Relaxed surfaces of CoAl2Ta3Sr6O18 (Immm)

Miller indices refer to the conventional cell with roughly a = 5.5 Å, b = 16.5 Å, c = 7.8 Å. A slab's termination, or an adsorbate's site, needn't be the most stable one. Unless it was free, the lattice is the bulk crystal's, which may come from another functional.

A (011) slab (8 Al, 4 Co, 72 O, 24 Sr and 12 Ta atoms), relaxed in r2SCAN+rVV10:
120
Lattice="9.5026 0 0 -3.1678 10.5059 0 0 0 29.4318" pbc="T T F"
O 5.68 10.332 6.706
Ta 4.359 10.182 7.91
O 6.167 1.056 8.052
Sr 1.359 0.379 8.291
O -1.087 8.304 8.302
O 3.742 8.493 8.3
O 0.543 3.056 8.36
Sr -0.098 5.609 8.435
O 4.608 5.945 8.463
Al 3.174 6.739 9.01
Al 4.705 1.294 9.09
O 3.278 2.353 9.107
O 1.489 7.501 9.211
Sr 6.307 7.333 9.308
O 0.794 10.257 9.349
O 2.27 5.082 9.381
O 5.417 10.452 9.425
O 7.286 4.942 9.453
Sr 7.972 2.574 9.65
Ta 1.665 3.332 9.879
Ta -0.045 8.526 9.864
Sr 4.843 4.427 10.32
O 0.874 1.611 10.621
O 5.52 1.756 10.574
O -0.772 6.865 10.639
O -1.6 9.582 10.638
O 3.726 7.052 10.718
O 0.058 4.276 10.762
Sr 3.124 9.499 10.857
Co 9.495 0.019 11.218
Co -1.577 5.24 11.198
O 6.303 6.195 11.647
O 2.551 3.523 11.697
O 0.88 8.789 11.742
Sr 3.094 0.903 11.821
O 7.935 0.972 11.769
O 7.129 3.626 11.818
Sr 1.53 6.168 11.783
O 5.514 8.882 11.758
Ta 4.763 7.16 12.404
Ta 6.34 1.95 12.453
O 0.713 0.238 12.936
Sr 0.049 2.868 12.923
Sr -1.566 8.133 12.859
O 5.526 0.221 12.959
O -0.897 5.538 13.008
O 3.962 5.472 12.983
O 4.764 2.869 13.081
O 3.198 8.176 13.119
Al 3.169 3.811 13.476
Al 1.551 9.058 13.541
O 1.58 4.749 14.018
O -0.017 10 14.01
O 2.364 2.176 14.07
Sr 6.353 4.798 14.106
O 0.804 7.429 14.114
O 5.676 7.353 14.127
Sr 4.778 10.036 14.14
O 7.209 2.129 14.172
Ta 1.587 0.471 14.724
Ta -0.006 5.736 14.708
Sr 4.731 1.409 15.326
O 3.875 4.079 15.26
Sr 3.138 6.677 15.292
O -2.391 9.284 15.318
O 2.24 9.36 15.305
O 0.002 1.458 15.414
O -0.783 4.031 15.362
O -1.57 6.713 15.422
Al 6.365 7.655 15.89
Al 7.915 2.396 15.956
O 4.718 8.537 16.313
O 2.478 0.669 16.424
O 7.122 0.735 16.449
O 6.32 3.339 16.351
Sr 1.532 3.339 16.509
O 0.868 5.97 16.496
O 5.558 5.986 16.472
Sr -0.021 8.58 16.573
Ta 4.743 4.257 16.979
Ta 3.153 9.554 17.028
Sr 0.051 0.04 17.648
O 3.954 2.582 17.614
Sr -1.513 5.304 17.611
O 8.532 2.684 17.735
O 3.149 5.235 17.663
O 2.401 7.831 17.674
O 7.035 7.924 17.69
O 4.78 0.012 17.785
Co 3.158 0.968 18.234
Co 1.589 6.188 18.214
Sr 4.792 7.214 18.575
O 1.523 1.931 18.669
O 4.19 9.662 18.714
O 0.707 4.596 18.81
O 0.013 7.131 18.793
O -0.815 9.848 18.793
O 5.564 4.452 18.858
Sr 6.241 1.78 19.111
Ta -0.084 2.875 19.553
Ta -1.542 8.187 19.567
Sr 3.111 3.634 19.782
O 3.797 1.265 19.979
O 2.499 6.261 20.007
O 8.813 1.125 20.051
O 7.122 6.457 20.083
Sr 1.608 9.38 20.124
O 6.427 9.213 20.22
O 7.806 3.855 20.325
Al 6.378 4.913 20.342
Al 4.742 9.974 20.422
O 6.475 0.262 20.968
Sr 1.679 0.598 20.997
O 1.038 3.152 21.072
Sr 0.223 5.828 21.141
O 4.174 8.22 21.132
O -0.5 8.409 21.13
O 4.917 5.151 21.38
Ta 3.557 6.531 21.521
O 2.236 6.381 22.726

A (011) slab (4 Al, 2 Co, 36 O, 12 Sr and 6 Ta atoms), relaxed in r2SCAN+rVV10 with the first 20 atoms held:
60
Lattice="5.4865 0 0 2.7433 9.098 0 0 0 28.8571" pbc="T T F"
O 1.349 3.742 12.378
O 4.138 3.742 12.378
O 2.743 8.284 12.414
Sr 5.487 8.278 12.401
Ta 2.743 2.487 12.97
O 5.487 5.77 13.524
O 1.348 1.22 13.566
O 4.139 1.22 13.566
Sr 2.743 5.805 13.558
Co 0 0 14.141
Sr 5.487 3.293 14.725
O 4.091 7.878 14.716
O 6.882 7.878 14.716
O 2.743 3.328 14.758
Ta 5.487 6.612 15.313
Sr 2.743 0.82 15.882
O 5.487 0.814 15.869
O 4.092 5.356 15.904
O 6.881 5.356 15.904
Al 2.743 4.132 16.481
O 4.168 4.464 7.75
O 6.805 4.464 7.75
O 5.487 8.754 7.788
Sr 2.743 9.009 7.798
Ta 5.487 3.329 8.384
Sr 5.487 6.547 8.66
O 1.343 1.862 8.768
O 4.144 1.862 8.768
O 2.743 6.77 8.808
Al 2.743 0.715 9.295
Sr 2.743 4.112 9.839
O 5.487 3.99 10.146
O 4.145 8.705 10.129
O 6.828 8.705 10.129
Ta 2.743 7.391 10.574
Sr 5.487 1.563 11.181
O 2.743 1.688 11.193
O 4.14 6.121 11.213
O 6.833 6.121 11.213
Al 5.487 4.941 11.768
Sr 2.743 7.494 16.945
O 1.396 2.952 17.169
O 4.09 2.952 17.169
O 5.487 7.375 17.22
Ta 5.487 1.614 17.613
Sr 5.487 5.006 18.112
O 1.364 0.348 18.231
O 4.123 0.348 18.231
O 2.743 5.062 18.151
Al 5.487 8.287 19.005
Sr 2.743 2.327 19.472
O 5.487 2.34 19.601
O 4.108 7.047 19.605
O 6.865 7.047 19.605
Ta 2.743 5.733 19.865
Sr 5.487 0.002 20.491
O 2.743 0.208 20.511
O 1.544 4.386 20.629
O 3.943 4.386 20.629
Co 5.487 3.655 20.827

A (001) slab (6 Al, 3 Co, 54 O, 18 Sr and 9 Ta atoms), relaxed in r2SCAN+rVV10 with the first 30 atoms held:
90
Lattice="5.4865 0 0 0 16.4604 0 0 0 25.1326" pbc="T T F"
Co 0 0 11.578
O 1.348 1.348 11.578
O 4.139 1.348 11.578
Ta 2.743 2.749 11.578
O 1.349 4.137 11.578
O 4.138 4.137 11.578
Al 0 5.49 11.578
O 1.346 6.831 11.578
O 4.14 6.831 11.578
Ta 2.743 8.23 11.578
O 1.346 9.629 11.578
O 4.14 9.629 11.578
Al 0 10.971 11.578
O 1.349 12.324 11.578
O 4.138 12.324 11.578
Ta 2.743 13.712 11.578
O 1.348 15.112 11.578
O 4.139 15.112 11.578
O 0 0 13.487
Sr 2.743 0 13.502
Sr 0 2.73 13.509
O 0 5.483 13.479
Sr 2.743 5.5 13.524
Sr 0 8.23 13.532
O 2.743 8.23 13.546
O 0 10.978 13.479
Sr 2.743 10.96 13.524
Sr 0 13.73 13.509
O 2.743 2.747 13.555
O 2.743 13.713 13.555
O 1.392 1.391 7.679
O 4.094 1.391 7.679
O 1.392 4.09 7.674
O 4.095 4.09 7.674
O 1.383 6.865 7.74
O 4.103 6.865 7.74
O 1.383 9.595 7.74
O 4.103 9.595 7.74
O 1.392 12.37 7.674
O 4.095 12.37 7.674
O 1.392 15.069 7.679
O 4.094 15.069 7.679
Ta 0 0 7.771
Al 2.743 2.732 7.796
Ta 0 5.466 7.778
Co 2.743 8.23 7.788
Ta 0 10.994 7.778
Al 2.743 13.728 7.796
Sr 2.743 5.499 9.528
Sr 0 8.23 9.503
Sr 2.743 10.962 9.528
O 0 0 9.642
Sr 2.743 0 9.559
Sr 0 2.725 9.556
O 2.743 2.744 9.609
O 2.743 8.23 9.599
Sr 0 13.735 9.556
O 2.743 13.716 9.609
O 0 5.443 9.658
O 0 11.018 9.658
Ta 0 0 15.475
O 1.394 1.396 15.466
O 4.092 1.396 15.466
Al 2.743 2.742 15.536
O 1.392 4.096 15.462
O 4.094 4.096 15.462
Ta 0 5.484 15.472
O 1.395 6.882 15.489
O 4.092 6.882 15.489
Co 2.743 8.23 15.525
O 1.395 9.578 15.489
O 4.092 9.578 15.489
Ta 0 10.977 15.472
O 1.392 12.364 15.462
O 4.094 12.364 15.462
Al 2.743 13.718 15.536
O 1.394 15.065 15.466
O 4.092 15.065 15.466
Sr 2.743 0 17.276
Sr 0 2.753 17.284
Sr 2.743 5.497 17.272
Sr 0 8.23 17.253
Sr 2.743 10.963 17.272
Sr 0 13.707 17.284
O 0 0 17.447
O 2.743 2.746 17.418
O 2.743 8.23 17.443
O 2.743 13.715 17.418
O 0 5.465 17.458
O 0 10.996 17.458

A (130) slab (6 Al, 3 Co, 54 O, 18 Sr and 9 Ta atoms), relaxed in r2SCAN+rVV10 with the first 30 atoms held:
90
Lattice="7.7557 0 0 -3.8778 11.639 0 0 0 25.1399" pbc="T T F"
Al 3.878 0.002 11.585
O 3.878 1.903 11.582
O 0 1.973 11.583
Co 0 3.879 11.583
O 1.91 3.879 11.583
Ta 3.878 3.879 11.583
O 5.846 3.879 11.583
O 0 5.786 11.584
O 3.878 5.856 11.585
O -1.977 7.762 11.586
Ta 0 7.763 11.587
O 1.977 7.762 11.586
Al 3.878 7.757 11.581
O 0 9.73 11.583
O 3.878 9.668 11.584
O -1.901 11.636 11.581
O 1.901 11.636 11.581
Ta 3.878 11.635 11.58
Sr 1.924 1.94 13.523
Sr 5.832 1.94 13.523
O 0 3.88 13.49
Sr -1.931 5.81 13.514
Sr 1.931 5.81 13.514
O 3.878 7.76 13.492
Sr -1.947 9.709 13.533
Sr 1.947 9.709 13.533
O 0 11.638 13.486
O 0 -0.001 13.557
O 3.878 3.881 13.56
O 0 7.758 13.555
O 1.91 0.002 7.681
O 5.846 0.002 7.681
O 0 1.908 7.687
O 3.878 1.968 7.689
O 1.969 3.876 7.677
O 5.787 3.876 7.677
O 0 5.835 7.744
O 3.878 5.791 7.678
O -1.922 7.757 7.744
O 1.922 7.757 7.744
O 3.878 9.726 7.68
Ta 3.878 0.013 7.777
Ta 0 3.868 7.78
Al 3.878 3.883 7.799
Co 0 7.758 7.795
Ta 3.878 7.755 7.785
O 0 9.683 7.75
Al 3.878 11.635 7.799
Sr -1.923 5.818 9.541
Sr 1.923 5.818 9.541
Sr -1.929 9.692 9.529
Sr 1.929 9.692 9.529
Sr 1.933 1.946 9.56
Sr 5.822 1.946 9.56
O 3.878 3.882 9.614
O 0 7.755 9.603
O 3.878 11.636 9.616
O 3.878 0.024 9.656
O 0 3.852 9.652
O 3.878 7.759 9.664
Co 0 0 15.528
O 1.91 0 15.495
Ta 3.878 0.001 15.478
O 5.845 0 15.495
O 0 1.908 15.499
O 3.878 1.973 15.469
Ta 0 3.882 15.488
O 1.972 3.881 15.471
Al 3.878 3.88 15.542
O 5.784 3.881 15.471
O 0 5.848 15.469
O 3.878 5.792 15.469
O -1.903 7.758 15.471
O 1.903 7.758 15.471
Ta 3.878 7.756 15.476
O 0 9.664 15.47
O 3.878 9.732 15.501
Al 0 7.759 15.557
Sr 1.939 1.929 17.276
Sr 5.817 1.929 17.276
Sr 1.947 5.823 17.294
Sr 5.809 5.823 17.294
Sr -1.946 9.705 17.28
Sr 1.946 9.705 17.28
O 3.878 3.885 17.425
O 0 7.756 17.432
O 0 0.001 17.453
O 3.878 0.002 17.466
O 0 3.896 17.458
O 3.878 7.742 17.465

A (150) slab (8 Al, 4 Co, 72 O, 24 Sr and 12 Ta atoms), relaxed in r2SCAN+rVV10:
120
Lattice="7.7557 0 0 -3.8778 15.9961 0 0 0 26.7054" pbc="T T F"
O 3.882 10.43 7.809
Sr 5.696 2.686 7.913
O 1.788 12.189 8.043
O -1.81 12.214 8.073
O -0.207 4.359 8.172
Ta 3.85 12.213 8.237
O 4.105 4.502 8.289
Al -0.009 12.46 8.408
O 3.847 14.181 8.603
Sr 2.063 5.991 8.671
Sr 5.878 6.178 8.781
O 0.017 14.148 8.837
O 5.786 0.186 8.881
O 3.867 7.755 9.095
O -0.003 8.063 9.117
Co 3.857 15.969 9.179
Ta 3.847 0.043 9.291
O -1.976 15.975 9.271
O 3.859 1.97 9.431
Sr 1.928 9.723 9.434
Sr -1.953 9.777 9.472
O -0.028 1.848 9.592
O 0.006 11.528 9.908
Ta 0.06 3.788 9.981
Al 3.879 3.833 9.995
O 1.993 3.88 10.051
O 3.854 11.915 10.074
O 5.796 3.706 10.215
O -0.023 5.687 10.535
Sr -2.039 13.663 10.529
Sr 1.981 13.657 10.558
O 3.91 5.575 10.767
Al 0.016 7.548 10.915
O 3.714 15.49 10.931
O 1.904 7.484 11.023
Ta 3.873 7.526 11.003
O 5.856 7.555 11.043
O 0.154 15.709 11.09
O 3.836 9.485 11.306
Sr 1.859 1.48 11.437
Sr 5.896 1.498 11.478
O 0.039 9.338 11.56
O 3.774 3.155 11.892
O -1.972 11.26 11.864
Ta -0.003 11.25 11.928
O 1.962 11.337 11.911
Co 3.871 11.278 11.919
O 0.113 3.353 12.009
O -0.037 13.248 12.222
Sr 1.931 5.216 12.423
Sr 5.86 5.2 12.41
O 3.909 13.135 12.477
O -1.906 15.128 12.733
O 0.013 6.974 12.87
Al -0.011 15.032 12.92
Ta 3.878 15.064 12.934
O 3.873 7.193 13.007
O 1.9 15.001 12.952
O -0.026 1.001 13.262
O 3.904 0.881 13.443
Sr -1.946 8.934 13.351
Sr 1.946 8.944 13.354
O 3.883 10.686 13.698
Al 0.011 2.846 13.785
Ta 3.878 2.814 13.771
O 5.855 2.878 13.754
O -0.013 10.904 13.835
O 1.906 2.751 13.972
O 3.847 4.743 14.228
Sr -1.931 12.662 14.282
Sr 1.896 12.678 14.295
O 0.037 4.63 14.483
O -0.113 14.525 14.697
O 5.794 6.541 14.794
Ta 0.003 6.628 14.778
O 1.972 6.618 14.841
Co 3.885 6.601 14.787
O 3.981 14.723 14.814
O -0.039 8.54 15.145
Sr 5.737 0.384 15.227
Sr 2.019 0.402 15.268
O 3.92 8.393 15.399
O -0.154 2.17 15.616
O 1.899 10.324 15.662
O -1.904 10.394 15.682
Ta 3.883 10.352 15.702
O 4.042 2.389 15.775
Al -0.016 10.33 15.791
O 3.845 12.303 15.939
Sr 5.774 4.221 16.147
Sr 2.039 4.215 16.176
O 0.023 12.191 16.17
O 1.96 14.172 16.49
O 3.901 5.963 16.631
O -1.993 13.998 16.654
Al 3.877 14.046 16.711
Ta -0.06 14.091 16.724
O -0.006 6.35 16.797
O 3.906 0.034 17.113
Sr 1.953 8.101 17.233
Sr -1.928 8.155 17.271
O 3.897 15.908 17.275
Ta 0.031 1.839 17.415
O 1.976 1.904 17.435
Co 3.899 1.909 17.526
O 0.003 9.816 17.589
O 3.889 10.123 17.61
O 5.847 1.696 17.824
O -0.017 3.73 17.869
Sr 1.878 11.701 17.924
Sr -2.063 11.887 18.034
O 3.909 3.697 18.103
Al 0.009 5.419 18.298
O 3.65 13.377 18.416
Ta 3.905 5.666 18.468
O 0.207 13.52 18.533
O 1.81 5.664 18.633
O 5.967 5.689 18.662
Sr 2.06 15.192 18.792
O 3.874 7.448 18.897

A (010) slab (8 Al, 4 Co, 72 O, 24 Sr and 12 Ta atoms), relaxed in r2SCAN+rVV10:
120
Lattice="7.7557 0 0 0 10.9731 0 0 0 31.9037" pbc="T T F"
O 7.751 1.297 7.709
O 7.751 4.181 7.738
O 7.751 6.783 7.709
O 7.751 9.668 7.738
Ta 7.751 2.725 8.805
Ta 7.75 8.211 8.805
O 2.14 2.705 8.96
O 5.606 2.705 8.959
Sr 1.702 5.476 9.009
Sr 6.043 5.476 9.008
O 2.14 8.191 8.959
O 5.606 8.191 8.96
Sr 1.702 10.962 9.008
Sr 6.043 10.963 9.009
Al 3.873 2.847 9.424
Al 3.873 8.333 9.424
O 3.873 4.494 10.051
O 3.873 9.98 10.051
O 7.751 1.337 10.457
O 7.75 4.096 10.459
O 7.751 6.824 10.457
O 7.751 9.582 10.459
O 3.873 1.648 10.694
O 3.873 7.135 10.694
Ta 3.873 0.003 11.828
Sr 1.766 2.705 11.8
Sr 5.98 2.705 11.8
O 1.912 5.452 11.794
Ta 3.873 5.49 11.828
O 5.833 5.452 11.794
Co 7.751 5.453 11.794
Sr 1.766 8.191 11.8
Sr 5.98 8.191 11.8
O 1.912 10.938 11.794
O 5.833 10.938 11.794
Co 7.751 10.939 11.794
O 3.873 3.929 13.019
O 3.873 9.416 13.019
O 7.751 1.309 13.207
O 7.751 4.096 13.164
O 7.751 6.795 13.207
O 7.751 9.583 13.164
O 3.873 1.229 13.332
O 3.873 6.716 13.332
Al 3.873 2.709 14.516
Sr 1.9 5.463 14.533
Sr 5.845 5.463 14.534
Al 3.873 8.195 14.516
Sr 1.901 10.95 14.534
Sr 5.845 10.95 14.533
O 1.974 2.72 14.552
O 5.772 2.72 14.552
Ta 7.751 2.734 14.593
O 1.974 8.207 14.552
O 5.772 8.207 14.552
Ta 7.751 8.22 14.593
O 3.873 4.143 15.797
O 3.873 9.629 15.797
O 3.873 1.442 15.947
O 7.751 4.185 15.901
O 3.873 6.928 15.947
O 7.751 9.672 15.901
O 7.751 1.399 16.05
O 7.751 6.886 16.05
Sr 1.967 2.72 17.315
Sr 5.778 2.72 17.315
O 1.894 5.464 17.295
Ta 3.873 5.477 17.255
O 5.851 5.464 17.295
Al 7.751 5.452 17.332
Sr 1.967 8.206 17.315
Sr 5.778 8.207 17.315
Al 7.751 10.938 17.332
O 1.894 10.95 17.295
Ta 3.873 10.964 17.255
O 5.851 10.95 17.295
O 7.751 3.972 18.515
O 7.751 9.459 18.515
O 3.873 4.052 18.64
O 3.873 9.539 18.64
O 3.873 1.353 18.684
O 3.873 6.839 18.684
O 7.751 1.186 18.829
O 7.751 6.673 18.829
Ta 7.751 2.746 20.02
Sr 2.102 5.448 20.048
Sr 5.644 5.448 20.048
Ta 7.751 8.233 20.02
Sr 2.102 10.935 20.048
Sr 5.644 10.935 20.048
O 1.956 2.708 20.054
Co 3.873 2.71 20.054
O 5.79 2.708 20.054
O 1.956 8.195 20.054
Co 3.873 8.196 20.054
O 5.79 8.195 20.054
O 7.751 4.392 21.154
O 7.751 9.878 21.154
O 3.873 1.353 21.389
O 3.873 4.081 21.391
O 3.873 6.839 21.389
O 3.873 9.567 21.391
O 7.751 1.75 21.796
O 7.751 7.237 21.796
Al 7.751 0.103 22.424
Al 7.751 5.59 22.424
Sr 2.166 2.732 22.84
Sr 5.58 2.733 22.84
Sr 2.165 8.219 22.84
Sr 5.58 8.219 22.84
O 1.728 5.448 22.888
O 6.017 5.448 22.888
O 1.728 10.935 22.888
O 6.018 10.934 22.888
Ta 3.873 5.468 23.043
Ta 3.873 10.954 23.043
O 3.873 1.438 24.11
O 3.873 4.04 24.139
O 3.873 6.924 24.11
O 3.873 9.526 24.139
